Relaxed structures: Im-3m K(100) on R-3m MgCN2(01-12)

3 cells of K(100) on 5 of MgCN2(01-12), with [001] along [01-1-1]; the film is strained by +1.9% and −4.5% in the plane and +2.4% along its normal. The learned potential PET-MAD placed the film on the substrate, for up to three pairs of terminations. DFT then relaxed up to 6 Å on each side of the interface, with the rest of the substrate held and the rest of the film rigid, and the same atoms of each slab alone.

The interface (C35K15Mg35N70), relaxed in r2SCAN+rVV10:
155
Lattice="0 5.0642 0 -16.2143 0 0 0 0 43.2" pbc="T T F"
N -14.594 2.479 6.781
N -11.352 2.479 6.781
N -8.109 2.479 6.781
N -4.866 2.479 6.781
N -1.623 2.479 6.781
C -14.593 1.314 7.107
C -11.35 1.314 7.107
C -8.107 1.314 7.107
C -4.864 1.314 7.107
C -1.621 1.314 7.107
Mg -12.973 3.781 7.221
Mg -9.73 3.781 7.221
Mg -6.487 3.781 7.221
Mg -3.244 3.781 7.221
Mg -0.001 3.781 7.221
N -14.593 0.133 7.475
N -11.351 0.133 7.475
N -8.108 0.133 7.475
N -4.865 0.133 7.475
N -1.622 0.133 7.475
N -12.973 3.556 9.353
N -9.73 3.556 9.353
N -6.487 3.556 9.353
N -3.244 3.556 9.353
N -0.001 3.556 9.353
Mg -14.594 4.945 9.716
Mg -11.351 4.945 9.716
Mg -8.108 4.945 9.716
Mg -4.866 4.945 9.716
Mg -1.623 4.945 9.716
C -12.973 2.411 9.767
C -9.73 2.411 9.767
C -6.487 2.411 9.767
C -3.244 2.411 9.767
C -0.001 2.411 9.767
N -12.972 1.263 10.179
N -9.729 1.263 10.179
N -6.486 1.263 10.179
N -3.244 1.263 10.179
N -0.001 1.263 10.179
N -14.593 4.582 11.898
N -11.35 4.582 11.898
N -8.107 4.582 11.898
N -4.864 4.582 11.898
N -1.621 4.582 11.898
Mg -12.971 0.911 12.351
Mg -9.729 0.911 12.351
Mg -6.486 0.911 12.351
Mg -3.243 0.911 12.351
Mg 0 0.911 12.351
C -14.593 3.443 12.351
C -11.35 3.443 12.351
C -8.107 3.443 12.351
C -4.864 3.443 12.351
C -1.621 3.443 12.351
N -14.593 2.304 12.804
N -11.35 2.304 12.804
N -8.107 2.304 12.804
N -4.864 2.304 12.804
N -1.621 2.304 12.804
N -12.971 0.556 14.508
N -9.729 0.556 14.508
N -6.486 0.556 14.508
N -3.243 0.556 14.508
N 0 0.556 14.508
Mg -14.593 1.949 14.961
Mg -11.35 1.949 14.961
Mg -8.107 1.949 14.961
Mg -4.864 1.949 14.961
Mg -1.621 1.949 14.961
C -12.971 4.481 14.961
C -9.729 4.481 14.961
C -6.486 4.481 14.961
C -3.243 4.481 14.961
C 0 4.481 14.961
N -12.971 3.343 15.414
N -9.729 3.343 15.414
N -6.486 3.343 15.414
N -3.243 3.343 15.414
N 0 3.343 15.414
N -14.593 1.594 17.117
N -11.35 1.594 17.117
N -8.107 1.594 17.117
N -4.864 1.594 17.117
N -1.621 1.594 17.117
C -14.593 0.456 17.57
C -11.35 0.456 17.57
C -8.107 0.456 17.57
C -4.864 0.456 17.57
C -1.621 0.456 17.57
Mg -12.971 2.988 17.57
Mg -9.729 2.988 17.57
Mg -6.486 2.988 17.57
Mg -3.243 2.988 17.57
Mg 0 2.988 17.57
N -14.593 4.381 18.023
N -11.35 4.381 18.023
N -8.107 4.381 18.023
N -4.864 4.381 18.023
N -1.621 4.381 18.023
N -6.485 2.649 19.749
N -16.211 2.653 19.75
N -12.974 2.653 19.75
N -9.727 2.652 19.747
N -3.243 2.652 19.747
C -16.212 1.508 20.178
C -12.972 1.508 20.178
C -9.726 1.504 20.162
C -6.485 1.504 20.178
C -3.244 1.503 20.162
Mg -14.592 4.04 20.209
Mg -11.354 4.033 20.2
Mg -8.102 4.033 20.201
Mg -4.869 4.033 20.201
Mg -1.616 4.033 20.2
N -12.97 0.363 20.605
N -9.726 0.354 20.575
N -6.485 0.361 20.607
N -3.245 0.354 20.575
N 0 0.363 20.605
N -14.592 3.771 22.449
N -11.349 3.763 22.427
N -8.101 3.762 22.439
N -4.868 3.761 22.439
N -1.62 3.764 22.427
Mg -9.73 0.097 22.693
Mg -3.241 0.097 22.693
Mg -12.957 0.115 22.753
Mg -6.485 0.114 22.76
Mg -0.013 0.115 22.753
C -14.592 2.594 22.816
C -11.338 2.588 22.804
C -8.108 2.584 22.808
C -4.862 2.584 22.808
C -1.632 2.588 22.804
N -14.592 1.435 23.19
N -11.32 1.433 23.182
N -8.126 1.427 23.182
N -4.844 1.427 23.183
N -1.651 1.433 23.181
K -9.543 2.073 25.762
K -3.412 2.075 25.761
K -14.568 1.976 26.03
K -6.471 4.631 28.279
K -11.86 4.603 28.625
K -1.074 4.604 28.614
K -14.575 2.094 31.128
K -9.17 2.094 31.128
K -3.765 2.094 31.128
K -11.871 4.621 33.84
K -6.467 4.621 33.84
K -1.062 4.621 33.84
K -14.574 2.093 36.553
K -9.169 2.093 36.553
K -3.764 2.093 36.553

The strained slab of Im-3m K(100) alone (K15), relaxed in r2SCAN+rVV10:
15
Lattice="0 5.0642 0 -16.2143 0 0 0 0 24" pbc="T T F"
K -14.582 2.11 6.554
K -9.133 2.107 6.561
K -3.734 2.106 6.552
K -11.872 4.643 9.338
K -6.45 4.641 9.351
K -1.059 4.638 9.356
K -14.575 2.117 12.023
K -9.17 2.117 12.023
K -3.765 2.117 12.023
K -11.871 4.644 14.735
K -6.466 4.644 14.735
K -1.062 4.644 14.735
K -14.573 2.116 17.448
K -9.168 2.116 17.448
K -3.764 2.116 17.448
